Relaxed crystal structures

YCF (C2/m), relaxed in r2SCAN+rVV10:
{"group": "C2/m", "cell": {"a": 7.659, "b": 3.625, "c": 6.286, "beta": 84.38}, "sites": [["Y", "4i", 0.328, 0, 0.2259], ["C", "4i", 0.0723, 0, 0.0507], ["F", "4i", 0.8474, 0, 0.4407]]}
